Relaxed crystal structures

Rb2Pt2CrS4 (Fmmm), relaxed in r2SCAN+rVV10:
{"group": "Fmmm", "cell": {"a": 6.495, "b": 10.07, "c": 13.583}, "sites": [["Rb", "8i", 0, 0, 0.3359], ["Pt", "8e", 0.25, 0.25, 0], ["Cr", "4a", 0, 0, 0], ["S", "16m", 0, 0.1791, 0.1144]]}

Rb2Ni2MnSe4 (Fmmm), relaxed in r2SCAN+rVV10:
{"group": "Fmmm", "cell": {"a": 6.15, "b": 10.352, "c": 14.195}, "sites": [["Rb", "8i", 0, 0, 0.3366], ["Ni", "8e", 0.25, 0.25, 0], ["Mn", "4a", 0, 0, 0], ["Se", "16m", 0, 0.1727, 0.1144]]}

Rb2MgNi2Se4 (Fmmm), relaxed in r2SCAN+rVV10:
{"group": "Fmmm", "cell": {"a": 6.238, "b": 10.511, "c": 14.395}, "sites": [["Rb", "8i", 0, 0, 0.3295], ["Ni", "8e", 0.25, 0.25, 0], ["Mg", "4a", 0, 0, 0], ["Se", "16m", 0, 0.1886, 0.1128]]}

Rb2Cu4Se3 (Fmmm), relaxed in r2SCAN+rVV10:
{"group": "Fmmm", "cell": {"a": 10.976, "b": 7.36, "c": 12.217}, "sites": [["Rb", "8e", 0.25, 0.25, 0], ["Se", "4a", 0, 0, 0], ["Se", "8i", 0, 0, 0.3442], ["Cu", "16m", 0, 0.1638, 0.17]]}

Rb2Pt4Pb3 (Fmmm), relaxed in r2SCAN+rVV10:
{"group": "Fmmm", "cell": {"a": 11.715, "b": 8.1, "c": 13.465}, "sites": [["Rb", "8e", 0.25, 0.25, 0], ["Pb", "4a", 0, 0, 0], ["Pb", "8i", 0, 0, 0.3408], ["Pt", "16m", 0, 0.1706, 0.1635]]}

Rb2Pt3Pb4 (Fmmm), no spin, relaxed in r2SCAN+rVV10:
{"group": "Fmmm", "cell": {"a": 6.047, "b": 10.932, "c": 14.49}, "sites": [["Rb", "8i", 0, 0, 0.381], ["Pt", "8e", 0.25, 0.25, 0], ["Pt", "4a", 0, 0, 0], ["Pb", "16m", 0, 0.1671, 0.1493]]}

Rb2Ni3As4 (Fmmm), relaxed in r2SCAN+rVV10:
{"group": "Fmmm", "cell": {"a": 6.53, "b": 10.984, "c": 12.34}, "sites": [["Rb", "8i", 0, 0, 0.3512], ["Ni", "8e", 0.25, 0.25, 0], ["Ni", "4a", 0, 0, 0], ["As", "16m", 0, 0.1706, 0.1086]]}

Rb2Ni3As4 (Fmmm), relaxed in r2SCAN+rVV10:
{"group": "Fmmm", "cell": {"a": 12.93, "b": 7.586, "c": 10.366}, "sites": [["Rb", "8e", 0.25, 0.25, 0], ["Ni", "4a", 0, 0, 0], ["Ni", "8i", 0, 0, 0.2477], ["As", "16m", 0, 0.2597, 0.119]]}
